Relaxed point defects in ZrTi5N4 (C2/m)

Each is one defect in a periodic cell, named by the atoms that it adds and removes. Nearby atoms may have rearranged, and its site needn't be the most stable one. Unless it was free, the lattice is the bulk crystal's, which may come from another functional.

One interstitial He atom (HeN24Ti30Zr6), relaxed in r2SCAN with the lattice free:
61
Lattice="-4.9614 4.5929 -5.9968 -9.9229 0 -11.9936 -13.113 9.1855 -0.0878" pbc="T T T"
Ti -23.855 10.717 -17.072
Ti -19.625 7.651 -16.144
He -12.759 4.592 -15.123
Ti -22.065 9.186 -15.012
Ti -11.581 1.538 -13.973
Ti -18.316 9.186 -13.936
N -22.626 10.718 -13.675
N -16.188 6.123 -13.647
Ti -14.078 6.123 -12.983
Ti -20.628 7.652 -12.877
Ti -20.628 10.72 -12.878
N -12.046 3.051 -12.602
N -18.63 7.651 -12.528
Zr -9.922 0.001 -11.993
Zr -9.934 3.061 -11.993
Zr -16.489 7.655 -12.044
N -14.35 7.659 -11.56
N -14.348 4.593 -11.547
N -20.926 12.262 -11.466
N -20.918 9.186 -11.426
Ti -12.349 4.593 -11.197
Ti -18.871 9.186 -11.128
N -10.38 1.53 -10.411
N -10.357 4.593 -10.398
N -16.799 6.125 -10.433
N -16.78 9.186 -10.429
Ti -14.663 6.129 -10.147
Ti -8.326 1.622 -10.039
Ti -10.899 3.066 -9.051
Ti -10.899 6.12 -9.051
Ti -17.111 7.654 -9.03
Ti -17.111 10.719 -9.03
Ti -6.62 3.055 -7.977
Ti -19.645 9.187 -8.002
Ti -13.366 7.659 -7.932
N -11.217 4.593 -7.654
N -17.638 9.186 -7.664
N -17.664 12.247 -7.678
N -11.227 7.656 -7.65
Ti -9.118 4.593 -7.004
Ti -15.662 9.186 -6.863
N -7.084 1.543 -6.604
N -7.08 4.593 -6.629
N -13.668 6.128 -6.531
N -13.66 9.186 -6.515
Zr -4.972 1.533 -5.996
Zr -11.527 6.125 -6.047
Zr -11.522 9.186 -6.037
N -9.389 6.12 -5.564
N -15.964 10.703 -5.469
Ti -7.39 3.063 -5.216
Ti -7.39 6.124 -5.216
Ti -13.932 7.655 -5.079
N -5.419 3.063 -4.414
N -11.838 7.654 -4.436
Ti -9.703 4.593 -4.152
Ti -3.325 0 -4.019
Ti -3.364 2.972 -4.042
Ti -5.926 4.593 -3.037
Ti -8.404 6.12 -1.935
Ti -4.155 3.063 -0.989

One interstitial Zn atom (N32Ti40ZnZr8), relaxed in r2SCAN with the lattice free:
81
Lattice="-13.137 0 -0.0914 14.7338 -6.1372 -5.8987 -29.4677 0 11.7974" pbc="T T T"
N 1.166 -4.63 -4.448
Ti 3.285 -4.693 -4.191
Ti -5.696 -4.627 -3.023
Zn 2.906 -3.087 -2.548
Ti -8.292 -6.135 -1.982
Ti -1.828 -4.628 -1.943
Ti -8.069 -3.087 -1.884
N 0.29 -4.616 -1.647
N -6.086 -3.087 -1.605
Ti -10.733 -4.65 -0.904
Ti -4.145 -3.087 -0.884
Ti -10.733 -1.525 -0.904
N -8.67 -4.624 -0.559
N -2.138 -3.087 -0.562
N -8.67 -1.551 -0.559
Zr -6.54 -4.636 0.009
Zr -0.02 -3.087 -0.011
Zr -6.54 -1.539 0.009
N -11.016 -0.031 0.427
N -4.426 -4.623 0.534
N -11.015 -3.087 0.477
N -4.426 -1.551 0.534
Ti -8.988 -0.017 0.829
Ti -2.426 -4.622 0.87
Ti -8.98 -3.087 0.86
Ti -2.426 -1.553 0.87
N -13.52 -4.627 1.498
N -13.52 -1.548 1.498
N -6.919 -3.087 1.592
N -6.941 -0.011 1.578
Ti -11.426 -4.625 1.852
Ti -4.801 -3.087 1.912
Ti -11.426 -1.55 1.852
Ti -4.809 -0.009 1.896
Ti -20.485 -4.623 2.876
Ti -13.994 -3.087 2.869
Ti -20.485 -1.552 2.876
Ti -13.99 -0.021 2.867
Ti -16.526 -4.62 3.94
Ti -23.047 -3.087 3.917
Ti -16.526 -1.555 3.94
N -14.398 -4.632 4.249
N -20.952 -3.087 4.245
N -14.398 -1.543 4.249
N -20.934 -0.015 4.256
Ti -25.457 -4.625 4.873
Ti -25.457 -1.55 4.873
Ti -18.906 -3.087 4.965
Ti -18.903 -0.02 4.982
N -23.437 -4.626 5.289
N -16.893 -3.087 5.316
N -23.437 -1.549 5.289
N -16.89 -0.019 5.324
Zr -14.763 -3.087 5.836
Zr -14.767 -0.007 5.847
Zr -21.309 -4.617 5.857
Zr -21.309 -1.558 5.857
N -25.761 -3.087 6.298
N -25.75 -0.007 6.326
N -19.186 -4.62 6.404
N -19.186 -1.555 6.404
Ti -17.178 -4.63 6.725
Ti -23.728 -3.087 6.722
Ti -17.178 -1.545 6.725
Ti -23.722 -0.02 6.727
N -28.302 -1.545 7.349
N -21.656 -3.087 7.469
N -21.674 -0.027 7.477
Ti -26.183 -1.481 7.606
Ti -19.532 -3.087 7.776
Ti -19.542 -0.028 7.795
Ti -28.869 -3.087 8.749
Ti -35.164 -1.548 8.774
Ti -28.724 -0.017 8.766
Ti -37.759 -0.04 9.815
Ti -31.295 -1.547 9.854
N -29.177 -1.559 10.15
N -35.668 -0.022 10.154
Ti -33.637 -0.018 10.881
N -31.624 -0.018 11.223
Zr -29.501 -0.031 11.746

One interstitial S atom (N32STi40Zr8), relaxed in r2SCAN with the lattice free:
81
Lattice="-13.1314 0 -0.0768 14.7345 -6.1331 -5.9042 -29.469 0 11.8083" pbc="T T T"
N 1.163 -4.602 -4.412
Ti 3.183 -4.602 -4.151
Ti 9.987 -6.128 -4.01
S 5.398 -4.602 -3.43
Ti 0.737 -6.132 -3.013
Ti -5.388 -4.602 -2.915
Ti -1.807 -4.602 -1.941
Ti -8.341 -3.047 -1.911
N 0.342 -4.602 -1.634
N -6.148 -3.06 -1.606
Ti -10.727 -1.542 -0.97
Ti -10.731 -4.602 -0.935
Ti -4.128 -3.07 -0.872
N -2.132 -3.068 -0.563
N -8.684 -1.537 -0.577
N -8.701 -4.602 -0.541
Zr -0.014 -6.131 -0.026
Zr -6.547 -4.602 -0.009
Zr -0.014 -3.072 -0.026
Zr -6.548 -1.532 -0.012
N -11.039 -0.016 0.426
N -4.422 -4.602 0.54
N -11.017 -3.067 0.472
N -4.425 -1.534 0.528
Ti -9.012 -0.002 0.754
Ti -2.407 -4.602 0.877
Ti -8.992 -3.055 0.865
Ti -2.411 -1.536 0.866
N -13.509 -4.602 1.512
N -13.519 -1.535 1.508
N -6.925 -3.061 1.584
N -6.88 -0.006 1.582
Ti -11.437 -4.602 1.847
Ti -11.448 -1.555 1.847
Ti -4.782 -3.066 1.901
Ti -20.422 -4.602 2.898
Ti -13.991 -3.068 2.885
Ti -20.387 -1.524 2.915
Ti -23.014 -3.054 3.918
Ti -16.517 -4.602 3.954
Ti -16.512 -1.534 3.962
Ti -23.076 -0.024 3.993
N -14.405 -4.602 4.259
N -20.932 -3.062 4.262
N -14.387 -1.527 4.271
N -20.882 -0.01 4.298
Ti -25.471 -4.602 4.877
Ti -25.462 -1.528 4.934
Ti -18.886 -3.068 4.997
Ti -18.863 -0.001 5.032
N -23.43 -4.602 5.272
N -16.884 -3.066 5.325
N -23.418 -1.534 5.327
N -16.867 -0.002 5.341
Zr -21.281 -4.602 5.876
Zr -14.763 -3.06 5.854
Zr -21.283 -1.538 5.892
N -25.773 -3.055 6.33
N -19.161 -4.602 6.415
N -19.16 -1.537 6.432
N -25.751 -0.003 6.376
Ti -17.152 -4.602 6.747
Ti -23.747 -3.068 6.658
Ti -17.146 -1.535 6.77
Ti -23.727 -0.015 6.769
N -28.253 -1.536 7.412
N -21.615 -3.065 7.486
N -21.659 -0.009 7.488
Ti -19.482 -3.076 7.798
Ti -26.183 -1.516 7.751
Ti -19.516 -0.005 7.806
Ti -28.732 -3.071 8.795
Ti -35.122 -1.547 8.819
Ti -28.725 -0.003 8.789
Ti -37.749 -0.017 9.822
Ti -31.247 -1.537 9.866
N -29.122 -1.544 10.175
N -35.666 -0.008 10.166
Ti -33.62 -0.003 10.901
N -31.619 -0.004 11.23
Zr -29.497 -0.01 11.758

One interstitial Ni atom (N32NiTi40Zr8), relaxed in r2SCAN with the lattice free:
81
Lattice="-13.1374 0 -0.1031 14.7291 -6.1273 -5.8763 -29.4581 0 11.7525" pbc="T T T"
N 1.109 -4.598 -4.442
N 7.851 -6.123 -4.294
Ti 3.126 -4.598 -4.129
Ni 5.186 -4.598 -3.389
Ti -5.681 -4.598 -3.022
Ti -1.77 -4.598 -1.936
Ti -8.263 -3.025 -1.906
N 0.352 -4.598 -1.628
N -6.146 -3.057 -1.606
Ti -10.712 -4.598 -0.983
Ti -10.715 -1.542 -0.996
Ti -4.131 -3.059 -0.891
N -8.687 -4.598 -0.561
N -2.121 -3.068 -0.564
N -8.694 -1.52 -0.58
Zr 0.003 -6.124 -0.02
Zr -6.551 -4.598 -0.003
Zr 0.003 -3.071 -0.02
Zr -6.549 -1.524 -0.017
N -11.007 -3.059 0.449
N -11.043 -0.003 0.4
N -4.42 -4.598 0.516
N -4.423 -1.535 0.51
Ti -8.991 -0.007 0.788
Ti -2.405 -4.598 0.87
Ti -8.99 -3.049 0.861
Ti -2.409 -1.534 0.859
N -13.496 -4.598 1.489
N -13.509 -1.53 1.478
N -6.914 -3.057 1.582
Ti -11.396 -4.598 1.813
Ti -11.421 -1.513 1.816
Ti -4.785 -3.066 1.893
Ti -4.757 -0.004 1.879
Ti -20.457 -4.598 2.856
Ti -13.951 -3.062 2.856
Ti -20.461 -1.536 2.86
Ti -13.995 -0.001 2.856
Ti -16.5 -4.598 3.908
Ti -23.029 -3.046 3.875
Ti -16.492 -1.524 3.921
Ti -22.992 -0.042 3.97
N -14.387 -4.598 4.23
N -20.928 -3.061 4.227
N -14.361 -1.528 4.242
N -20.875 -0.01 4.271
Ti -25.459 -4.598 4.854
Ti -18.881 -3.064 4.947
Ti -25.444 -1.526 4.88
Ti -18.86 -0.008 4.985
N -23.436 -4.598 5.248
N -16.879 -3.065 5.286
N -23.423 -1.547 5.297
N -16.85 0 5.313
Zr -21.296 -4.598 5.823
Zr -14.761 -3.052 5.813
Zr -21.278 -1.544 5.86
N -25.772 -3.065 6.276
N -25.736 -0.008 6.325
N -19.173 -4.598 6.373
N -19.152 -1.533 6.386
Ti -17.161 -4.598 6.701
Ti -23.72 -3.06 6.664
Ti -17.138 -1.534 6.736
Ti -23.719 -0.018 6.737
N -28.238 -1.537 7.354
N -21.607 -3.072 7.458
N -21.643 -0.011 7.458
Ti -26.15 -1.555 7.692
Ti -19.486 -3.064 7.755
Ti -19.514 -0.002 7.77
Ti -28.724 -3.067 8.733
Ti -35.19 -1.531 8.736
Ti -28.68 -0.005 8.732
Ti -31.221 -1.544 9.797
Ti -37.758 -0.022 9.752
N -29.09 -1.54 10.118
N -35.657 -0.006 10.103
Ti -33.61 -0.003 10.823
N -31.608 -0.003 11.162
Zr -29.49 -0.015 11.689

One interstitial H atom (HN32Ti40Zr8), relaxed in r2SCAN with the lattice free:
81
Lattice="-13.0629 0 -0.0292 14.6784 -6.1209 -5.9248 -29.3568 0 11.8495" pbc="T T T"
N 1.24 -4.592 -4.375
Ti 3.337 -4.605 -4.043
Ti 7.352 -4.591 -2.979
Ti -8.277 -3.065 -1.952
Ti -1.758 -4.594 -1.937
N 0.343 -4.592 -1.63
N -6.176 -3.063 -1.641
Ti -10.661 -4.593 -0.945
Ti -4.131 -3.063 -0.914
Ti -10.664 -1.533 -0.926
N -8.649 -4.595 -0.575
N -2.124 -3.063 -0.562
N -8.658 -1.533 -0.574
Zr -6.529 -4.592 -0.03
Zr -0.001 -3.064 -0.022
Zr -6.535 -1.532 -0.033
N -4.41 -4.594 0.515
N -10.943 -3.061 0.497
N -4.414 -1.532 0.507
N -10.949 -0.002 0.493
Ti -8.939 -3.065 0.846
Ti -2.404 -4.593 0.868
Ti -2.407 -1.533 0.862
Ti -8.937 -0.002 0.859
N -13.417 -4.592 1.559
N -6.89 -3.063 1.575
N -13.438 -1.534 1.55
N -6.883 -0.002 1.574
Ti -11.31 -4.591 1.865
Ti -4.781 -3.061 1.887
Ti -11.342 -1.521 1.881
Ti -4.783 -0.002 1.88
Ti -7.344 -4.594 2.944
Ti -13.876 -3.068 2.928
Ti -7.326 -1.535 2.945
Ti -13.895 -0.002 2.925
H -11.871 -0.002 3.408
Ti -16.433 -4.592 3.983
Ti -22.955 -3.061 3.973
Ti -16.437 -1.532 3.988
Ti -22.926 -0.002 3.966
N -14.324 -4.593 4.297
N -20.854 -3.062 4.284
N -14.335 -1.534 4.295
N -20.842 -0.002 4.287
Ti -25.342 -4.592 4.999
Ti -18.809 -3.063 5.011
Ti -25.339 -1.533 4.98
Ti -18.807 -0.002 5.015
N -23.327 -1.531 5.35
N -23.337 -4.593 5.351
N -16.802 -3.063 5.363
N -16.802 -0.002 5.364
Zr -21.214 -4.593 5.892
Zr -14.68 -3.061 5.903
Zr -21.208 -1.534 5.894
Zr -14.682 -0.002 5.909
N -19.092 -4.593 6.432
N -25.621 -3.065 6.421
N -19.088 -1.532 6.44
N -25.618 -0.002 6.412
Ti -17.085 -4.593 6.787
Ti -23.617 -3.06 6.77
Ti -17.082 -1.533 6.793
Ti -23.611 -0.002 6.77
N -21.568 -3.062 7.5
N -28.095 -1.534 7.484
N -21.571 -0.002 7.498
Ti -19.46 -3.064 7.811
Ti -25.989 -1.535 7.79
Ti -19.465 -0.002 7.815
Ti -28.554 -3.058 8.853
Ti -22.022 -1.532 8.868
Ti -28.546 -0.002 8.853
Ti -31.111 -1.534 9.908
Ti -37.646 -0.002 9.899
N -29.002 -1.533 10.222
N -35.54 -0.002 10.208
Ti -33.491 -0.002 10.928
N -31.486 -0.002 11.284
Zr -29.365 -0.002 11.819

One interstitial C atom (CN32Ti40Zr8), relaxed in r2SCAN with the lattice free:
81
Lattice="-13.1083 0 -0.0942 14.7003 -6.1194 -5.8493 -29.4005 0 11.6986" pbc="T T T"
N 1.174 -4.59 -4.4
Ti 3.249 -4.658 -3.983
Ti 7.346 -4.597 -2.938
Ti -1.767 -4.587 -1.953
Ti -8.27 -3.04 -1.981
N -6.182 -3.063 -1.653
N 0.322 -4.596 -1.642
Ti -10.671 -4.659 -1.057
Ti -10.697 -1.549 -0.977
Ti -4.145 -3.06 -0.937
N -8.664 -4.581 -0.593
N -2.129 -3.062 -0.571
N -8.689 -1.532 -0.614
Zr -6.56 -1.532 -0.058
Zr -6.54 -4.591 -0.047
Zr 0.005 -3.068 -0.034
N -10.98 -3.054 0.447
N -10.996 -0.002 0.439
N -4.422 -4.59 0.491
N -4.438 -1.533 0.482
Ti -2.416 -4.59 0.849
Ti -8.984 -3.057 0.813
Ti -2.426 -1.535 0.841
Ti -8.968 -0.002 0.786
N -13.526 -1.534 1.449
N -13.467 -4.59 1.477
N -6.914 -3.058 1.543
N -6.914 -0.002 1.543
Ti -11.361 -4.571 1.8
Ti -4.798 -3.057 1.87
Ti -11.451 -1.466 1.866
Ti -4.812 -0.002 1.855
Ti -7.347 -4.594 2.908
Ti -13.921 -3.094 2.852
Ti -7.354 -1.527 2.911
Ti -13.831 -0.002 2.863
C -11.848 -0.002 3.359
Ti -16.473 -4.584 3.891
Ti -22.97 -3.084 3.869
Ti -16.468 -1.537 3.896
Ti -22.98 -0.002 3.891
N -14.351 -4.589 4.217
N -20.882 -3.062 4.197
N -14.379 -1.528 4.208
N -20.851 -0.002 4.2
Ti -25.371 -1.465 4.792
Ti -25.397 -4.575 4.872
Ti -18.845 -3.064 4.912
Ti -18.836 -0.002 4.924
N -23.39 -4.593 5.236
N -16.829 -3.063 5.279
N -23.364 -1.543 5.257
N -16.821 -0.002 5.271
Zr -21.261 -4.593 5.791
Zr -14.695 -3.056 5.816
Zr -21.241 -1.533 5.802
Zr -14.707 -0.002 5.839
N -19.139 -4.592 6.331
N -25.68 -3.07 6.297
N -19.122 -1.535 6.34
N -25.673 -0.002 6.285
Ti -17.127 -4.59 6.691
Ti -23.685 -3.067 6.662
Ti -17.116 -1.534 6.698
Ti -23.657 -0.002 6.684
N -28.168 -1.535 7.326
N -21.614 -3.066 7.392
N -21.606 -0.002 7.393
Ti -26.061 -1.553 7.649
Ti -19.498 -3.067 7.719
Ti -19.497 -0.002 7.72
Ti -28.621 -3.03 8.701
Ti -28.596 -0.002 8.705
Ti -22.047 -1.53 8.757
Ti -31.174 -1.54 9.741
Ti -37.7 -0.002 9.707
N -35.597 -0.002 10.038
N -29.051 -1.536 10.066
Ti -33.549 -0.002 10.754
N -31.538 -0.002 11.124
Zr -29.414 -0.002 11.631

One interstitial O atom (N32OTi40Zr8), relaxed in r2SCAN with the lattice free:
81
Lattice="-13.0984 -0.0003 -0.0828 -14.6945 -6.1146 5.8572 -29.3887 0.0013 11.7165" pbc="T T T"
N -13.414 -1.511 1.564
Ti -11.292 -1.518 1.88
Ti -13.849 -3.079 2.93
Ti -20.407 -1.511 2.876
Ti -13.939 -0.051 2.868
Ti -22.974 -3.033 3.912
Ti -16.339 -1.433 3.897
N -20.863 -3.038 4.241
N -14.267 -1.498 4.321
Ti -25.352 -4.567 4.941
Ti -25.347 -1.509 4.939
Ti -18.792 -3.034 4.97
N -23.349 -4.567 5.293
N -16.8 -3.03 5.328
N -23.334 -1.51 5.3
Zr -27.761 -6.095 5.788
Zr -21.231 -4.57 5.832
Zr -27.773 -3.047 5.808
Zr -21.213 -1.512 5.839
N -25.648 -6.096 6.364
N -19.109 -4.562 6.378
N -25.641 -3.04 6.357
N -19.085 -1.511 6.396
Ti -23.632 -6.101 6.716
Ti -23.626 -3.037 6.723
Ti -17.081 -1.529 6.747
Ti -30.203 -4.636 6.762
N -21.606 -6.098 7.434
N -21.588 -3.04 7.436
N -28.122 -1.504 7.409
N -28.103 -4.571 7.457
Ti -19.484 -6.101 7.749
Ti -26.017 -4.565 7.739
Ti -25.989 -1.515 7.741
Ti -19.507 -3.024 7.765
N -30.611 -6.089 8.277
Ti -35.085 -4.574 8.738
Ti -35.117 -1.509 8.736
Ti -28.544 -2.961 8.756
Ti -31.131 -4.63 9.734
Ti -37.644 -6.1 9.775
Ti -37.655 -3.044 9.767
Ti -31.115 -1.531 9.838
N -35.548 -6.097 10.097
N -35.55 -3.043 10.101
O -28.977 -4.564 10.176
N -29.013 -1.524 10.154
Ti -33.496 -6.092 10.849
Ti -40.01 -4.565 10.798
Ti -33.487 -3.045 10.836
Ti -40.052 -1.515 10.793
N -38.043 -1.513 11.149
N -31.476 -6.098 11.194
N -38.026 -4.569 11.158
N -31.486 -3.048 11.187
Zr -42.459 -6.108 11.733
Zr -35.911 -4.569 11.698
Zr -42.475 -3.013 11.714
Zr -35.924 -1.511 11.693
N -40.331 -6.094 12.204
N -40.337 -3.042 12.205
N -33.804 -1.52 12.238
N -33.783 -4.57 12.258
Ti -38.321 -6.098 12.584
Ti -31.772 -4.55 12.608
Ti -38.323 -3.039 12.578
Ti -44.905 -1.446 12.614
N -36.272 -6.098 13.3
N -42.817 -4.567 13.274
N -36.284 -3.041 13.295
Ti -47.276 -6.099 13.55
Ti -40.69 -4.562 13.593
Ti -34.201 -3.062 13.627
Ti -43.264 -6.086 14.642
Ti -49.815 -4.569 14.591
Ti -52.363 -6.098 15.63
Ti -45.814 -4.545 15.696
N -50.26 -6.097 15.956
N -43.704 -4.566 16.012
Ti -48.206 -6.095 16.66
N -46.198 -6.096 17.067

One interstitial F atom (FN32Ti40Zr8), relaxed in r2SCAN with the lattice free:
81
Lattice="-13.1083 -0.0002 -0.0775 -14.7081 -6.121 5.8728 -29.4161 0.004 11.7501" pbc="T T T"
N -11.035 -0.021 0.427
Ti -9.106 -0.024 0.773
N -13.506 -1.546 1.492
F -6.907 -0.033 1.509
Ti -11.407 -1.549 1.835
Ti -20.524 -1.703 2.896
Ti -14.005 -0.013 2.851
Ti -9.985 -3.081 3.944
Ti -16.428 -1.559 3.931
Ti -9.923 -0.019 3.937
N -20.941 -0.023 4.106
N -20.933 -3.105 4.199
N -14.355 -1.549 4.253
Ti -25.437 -4.601 4.876
Ti -18.857 -3.058 4.945
Ti -25.433 -1.554 4.887
N -23.416 -1.55 5.249
N -23.425 -4.618 5.263
N -16.864 -3.076 5.288
N -16.84 -0.023 5.319
Zr -21.279 -4.57 5.685
Zr -14.739 -3.079 5.85
Zr -21.282 -1.544 5.804
Zr -14.716 -0.016 5.862
N -25.725 -3.081 6.314
N -25.706 -0.02 6.32
N -19.172 -4.617 6.354
N -19.153 -1.563 6.36
Ti -17.142 -4.619 6.692
Ti -23.709 -3.097 6.671
Ti -17.16 -1.557 6.724
Ti -23.704 -0.021 6.661
N -28.213 -4.611 7.37
N -21.686 -3.105 7.371
N -28.192 -1.551 7.373
N -21.637 -0.02 7.392
Ti -26.121 -4.606 7.701
Ti -26.081 -1.557 7.7
Ti -19.528 -0.043 7.703
Ti -32.36 -6.075 7.785
Ti -19.617 -3.172 7.797
Ti -28.653 -3.075 8.739
Ti -28.637 -0.016 8.742
Ti -35.171 -4.456 8.798
Ti -22.121 -1.503 8.756
N -33.155 -4.646 9.173
Ti -31.164 -4.605 9.817
Ti -24.702 -3.064 9.822
Ti -31.151 -1.526 9.784
Ti -24.655 -0.021 9.831
N -29.05 -4.608 10.126
N -35.65 -3.063 10.068
N -29.067 -1.546 10.12
N -35.63 -0.018 10.06
Ti -33.553 -6.063 10.709
Ti -33.535 -3.142 10.726
Ti -40.135 -4.604 10.765
Ti -40.14 -1.557 10.758
Ti -33.581 -0.03 10.809
N -38.118 -4.612 11.114
N -38.124 -1.54 11.148
N -31.566 -0.013 11.148
N -31.548 -3.068 11.179
Zr -35.972 -1.608 11.569
Zr -36.002 -4.617 11.695
Zr -29.43 -3.076 11.727
Zr -29.444 -0.015 11.718
N -33.85 -4.609 12.208
N -40.418 -3.076 12.199
N -33.883 -1.52 12.244
Ti -38.405 -3.072 12.55
Ti -31.842 -4.609 12.618
Ti -31.858 -1.539 12.576
N -42.896 -4.607 13.248
N -36.337 -3.05 13.269
Ti -40.792 -4.606 13.573
Ti -34.23 -3.058 13.58
Ti -36.792 -4.63 14.637
Ti -43.351 -3.083 14.61
Ti -45.881 -4.602 15.652
N -43.788 -4.604 15.991

One interstitial Li atom (LiN32Ti40Zr8), relaxed in r2SCAN with the lattice free:
81
Lattice="-13.0714 -0.0219 -0.0085 14.6872 -6.1092 -5.9794 -29.3946 -0.0494 11.959" pbc="T T T"
N 1.258 -4.613 -4.38
N 7.726 -6.098 -4.35
Ti 9.912 -6.1 -4.053
Ti 3.346 -4.627 -4.079
Li 6.049 -5.616 -3.258
Ti 0.733 -3.09 -3.011
Ti -5.218 -4.474 -2.881
Ti -1.81 -4.61 -1.925
Ti -8.235 -3.115 -1.947
N -6.193 -6.131 -1.642
N 0.34 -4.615 -1.618
N -6.141 -3.076 -1.621
Ti -10.682 -1.593 -0.966
Ti -4.128 -6.135 -0.867
Ti -10.696 -4.643 -0.872
Ti -4.113 -3.059 -0.836
N -8.638 -1.604 -0.623
N -8.673 -4.621 -0.508
N -2.124 -3.072 -0.538
Zr -6.532 -4.625 -0.013
Zr -0.006 -3.075 -0.004
Zr -6.519 -1.546 0
N -10.955 -3.093 0.526
N -10.961 -0.037 0.458
N -4.407 -4.605 0.569
N -4.402 -1.533 0.577
Ti -8.967 -0.079 0.64
Ti -2.4 -4.608 0.894
Ti -8.941 -3.098 0.866
Ti -2.392 -1.535 0.904
N -13.443 -4.629 1.606
N -6.909 -3.078 1.6
N -13.414 -1.563 1.607
Ti -11.357 -4.624 1.918
Ti -4.786 -3.073 1.928
Ti -11.304 -1.546 1.897
Ti -20.331 -4.633 3.006
Ti -13.915 -3.091 2.974
Ti -20.307 -1.587 3.021
Ti -13.898 -0.032 2.981
Ti -16.467 -4.632 4.056
Ti -22.987 -3.123 4.055
Ti -16.452 -1.567 4.052
Ti -23.238 -0.103 4.187
N -14.355 -4.634 4.356
N -20.887 -3.098 4.359
N -14.337 -1.565 4.367
Ti -25.378 -4.643 5.041
Ti -18.834 -6.164 5.115
Ti -18.83 -3.104 5.091
Ti -25.384 -1.592 5.127
N -23.348 -4.645 5.391
N -16.826 -3.099 5.421
N -16.824 -0.031 5.426
N -23.366 -1.63 5.511
Zr -21.229 -4.636 5.986
Zr -14.707 -3.107 5.969
Zr -21.225 -1.569 5.982
Zr -14.71 -0.031 5.975
N -19.097 -4.629 6.522
N -25.66 -3.142 6.523
N -19.099 -1.562 6.516
N -25.672 -0.062 6.549
Ti -17.092 -4.632 6.855
Ti -23.645 -3.136 6.883
Ti -17.093 -1.569 6.852
Ti -23.643 -0.051 6.945
N -21.564 -3.086 7.591
N -28.148 -1.595 7.579
N -21.582 -0.036 7.589
Ti -32.482 -3.118 7.888
Ti -26.082 -1.604 7.905
Ti -19.455 -0.033 7.893
Ti -28.651 -0.056 8.941
Ti -34.959 -1.585 9
Ti -31.168 -1.584 10.046
Ti -24.537 -0.059 9.971
N -29.061 -1.596 10.333
N -35.546 -0.063 10.337
N -31.521 -0.056 11.411
Zr -29.398 -0.065 11.942
